Relaxed point defects in ZrRh3Zn2 (P-3m1)

Each is one defect in a periodic cell, named by the atoms that it adds and removes. Nearby atoms may have rearranged, and its site needn't be the most stable one. Unless it was free, the lattice is the bulk crystal's, which may come from another functional.

One Zr vacancy (Rh36Zn24Zr11), relaxed in r2SCAN:
71
Lattice="8.7518 0 -5.2914 -4.3759 7.5793 -5.2914 4.3759 7.5793 5.2914" pbc="T T T"
Rh 4.376 7.579 -8.042
Zn 2.203 6.317 -7.076
Zn 6.555 6.328 -7.076
Zn 4.37 10.092 -7.076
Rh 4.388 5.024 -6.258
Rh 2.157 8.846 -6.258
Rh 6.583 8.867 -6.258
Zr 4.376 7.579 -5.382
Zr 6.586 3.739 -5.29
Zr 2.188 3.79 -5.291
Zr -0.055 7.585 -5.29
Zr 6.597 11.414 -5.29
Rh 8.746 2.43 -4.375
Rh -2.269 6.369 -4.375
Rh 6.651 13.939 -4.375
Rh 4.369 2.524 -4.295
Rh 2.177 6.331 -4.345
Rh 6.557 6.299 -4.345
Rh 0.001 10.112 -4.295
Rh 4.394 10.108 -4.345
Rh 8.757 10.101 -4.295
Zn 8.731 4.972 -3.577
Zn -0.06 5.111 -3.577
Zn 4.456 12.655 -3.577
Zn 6.582 1.247 -3.55
Zn 4.365 5.066 -3.543
Zn -2.211 8.835 -3.55
Zn 2.205 8.846 -3.543
Zn 6.558 8.826 -3.543
Zn 8.757 12.656 -3.55
Rh 2.158 3.813 -2.656
Rh 8.746 7.541 -2.656
Rh 2.224 11.383 -2.656
Rh 4.376 0 -2.646
Rh -2.188 3.79 -2.646
Rh 6.528 3.775 -2.636
Rh 0.005 7.617 -2.636
Rh 4.376 7.579 -2.646
Rh 6.594 11.345 -2.636
Zn -0.005 2.502 -1.742
Zn 4.296 2.504 -1.714
Zn 2.194 6.332 -1.748
Zn 6.547 6.313 -1.748
Zn 10.963 6.324 -1.742
Zn 8.812 10.048 -1.714
Zn 4.387 10.093 -1.748
Zn 0.021 10.186 -1.714
Zn 2.17 13.912 -1.742
Rh 8.751 5.046 -0.997
Rh -0.005 5.057 -0.997
Rh 4.382 12.635 -0.997
Rh 2.101 1.219 -0.916
Rh 4.358 5.051 -0.946
Rh 6.575 8.828 -0.946
Rh 11.021 8.789 -0.916
Rh 2.195 8.859 -0.946
Rh 0.005 12.729 -0.916
Zr 2.155 3.745 -0.001
Zr 6.564 3.79 0
Zr 0 7.579 0
Zr 8.807 7.573 -0.001
Zr 2.166 11.42 -0.001
Zr 4.376 7.579 0.091
Rh 2.169 6.291 0.967
Rh 6.595 6.312 0.967
Rh 4.364 10.134 0.967
Zn 4.382 5.066 1.784
Zn 2.196 8.831 1.784
Zn 6.549 8.841 1.784
Rh 2.188 3.79 2.646
Rh 4.376 7.579 2.75

One Rh vacancy (Rh35Zn24Zr12), relaxed in r2SCAN:
71
Lattice="8.7518 0 -5.2914 -4.3759 7.5793 -5.2914 4.3759 7.5793 5.2914" pbc="T T T"
Rh 6.576 3.784 -7.917
Rh 4.378 7.554 -7.938
Zn 4.376 10.106 -7.21
Zn 2.204 6.3 -7.022
Zn 6.573 6.313 -7.03
Rh 2.209 8.848 -6.283
Rh 6.548 8.858 -6.283
Rh 4.431 5.018 -6.223
Zr 8.751 0.111 -5.252
Zr 6.66 3.735 -5.252
Zr 2.203 3.79 -5.286
Zr 0.011 7.582 -5.291
Zr 4.383 7.58 -5.289
Zr 8.744 7.588 -5.291
Zr 2.186 11.363 -5.289
Zr 6.559 11.374 -5.289
Rh 4.406 2.523 -4.318
Rh -2.2 6.344 -4.318
Rh 2.193 6.316 -4.314
Rh 6.571 6.289 -4.32
Rh -0.027 10.113 -4.32
Rh 4.376 10.106 -4.337
Rh 8.75 10.11 -4.314
Rh 6.584 13.915 -4.32
Zn -0.006 5.059 -3.568
Zn 6.558 8.837 -3.554
Zn 2.186 8.851 -3.554
Zn 4.384 12.63 -3.554
Zn 6.589 1.275 -3.545
Zn 4.371 5.048 -3.532
Zn 8.75 5.025 -3.545
Zn -2.211 8.859 -3.545
Zn 8.758 12.631 -3.532
Rh 2.177 3.782 -2.625
Rh 6.54 3.8 -2.647
Rh 0.001 7.597 -2.648
Rh 4.374 7.571 -2.646
Rh 8.736 7.571 -2.648
Rh 2.181 11.375 -2.646
Rh 6.572 11.372 -2.646
Rh 4.391 15.149 -2.648
Zn 0 2.526 -1.791
Zn 4.376 10.106 -1.762
Zn 4.369 2.52 -1.738
Zn 2.184 6.317 -1.739
Zn 6.542 6.31 -1.731
Zn 10.938 6.326 -1.738
Zn 0.006 10.128 -1.731
Zn 8.753 10.102 -1.739
Zn 2.191 13.898 -1.739
Rh 2.185 1.262 -0.994
Rh 8.746 5.032 -0.992
Rh 0.002 5.051 -0.994
Rh 2.187 8.847 -0.974
Rh 6.561 8.839 -0.974
Rh 10.941 8.846 -0.994
Rh 4.38 12.631 -0.974
Rh 4.318 5.023 -0.932
Rh 0.003 12.697 -0.932
Zr 2.092 3.734 0.039
Zr 4.369 7.565 0.005
Zr 8.749 7.568 0
Zr 2.18 11.382 0.005
Rh 4.376 10.106 0.936
Rh 2.17 6.292 0.974
Rh 6.561 6.312 0.978
Zn 2.186 8.834 1.724
Zn 6.572 8.845 1.724
Zn 4.374 5.059 1.76
Rh 2.209 3.805 2.645
Rh 4.375 7.592 2.666

One Zn vacancy (Rh36Zn23Zr12), relaxed in r2SCAN:
71
Lattice="8.7518 0 -5.2914 -4.3759 7.5793 -5.2914 4.3759 7.5793 5.2914" pbc="T T T"
Rh 4.381 7.588 -7.936
Zn 2.203 6.316 -7.041
Zn 6.558 6.32 -7.045
Rh 2.224 8.859 -6.277
Rh 6.532 8.865 -6.277
Rh 4.385 5.053 -6.246
Zr 8.755 0.019 -5.275
Zr 2.194 3.786 -5.29
Zr 6.578 3.777 -5.275
Zr 0.041 7.6 -5.31
Zr 4.378 7.618 -5.312
Zr 8.714 7.605 -5.31
Zr 2.22 11.348 -5.312
Zr 6.529 11.352 -5.312
Rh 4.377 2.505 -4.334
Rh 8.752 2.526 -4.253
Rh -2.17 6.327 -4.334
Rh 2.203 6.314 -4.324
Rh 6.557 6.32 -4.329
Rh 0.006 10.11 -4.329
Rh 4.376 10.106 -4.289
Rh 8.746 10.12 -4.324
Rh 6.564 13.888 -4.329
Zn 6.576 1.262 -3.54
Zn 4.385 5.041 -3.539
Zn 8.745 5.043 -3.54
Zn 0.007 5.059 -3.548
Zn 2.194 8.845 -3.547
Zn 6.559 8.846 -3.547
Zn -2.193 8.854 -3.54
Zn 4.375 12.626 -3.547
Zn 8.757 12.646 -3.539
Rh 0.005 7.588 -2.66
Rh 8.742 7.579 -2.66
Rh -2.182 3.791 -2.638
Rh 2.187 3.784 -2.638
Rh 6.569 3.781 -2.644
Rh 10.929 3.79 -2.644
Rh 4.375 7.573 -2.647
Rh 2.183 11.372 -2.647
Rh 6.569 11.371 -2.647
Zn 4.382 2.529 -1.754
Zn 10.939 6.309 -1.754
Zn 0 2.526 -1.714
Zn 2.187 6.315 -1.744
Zn 6.556 6.303 -1.749
Zn -0.007 10.119 -1.749
Zn 4.376 10.106 -1.731
Zn 8.754 10.106 -1.744
Zn 2.187 13.897 -1.744
Rh 2.202 1.261 -0.968
Rh 4.371 5.045 -0.954
Rh 8.748 5.014 -0.986
Rh -0.005 5.066 -0.968
Rh 2.179 8.846 -0.968
Rh 6.566 8.833 -0.968
Rh 10.931 8.832 -0.968
Rh -0.005 12.64 -0.954
Rh 4.383 12.639 -0.968
Zr 2.17 3.783 0.016
Zr 8.749 7.533 -0.019
Zr 4.37 7.576 0.001
Zr 2.188 11.376 0.001
Rh 2.169 6.326 0.957
Rh 6.554 6.304 0.967
Rh 4.376 10.106 0.981
Zn 2.179 8.845 1.744
Zn 6.566 8.834 1.744
Zn 4.361 5.051 1.753
Rh 8.757 7.571 2.631
Rh 4.372 7.583 2.653
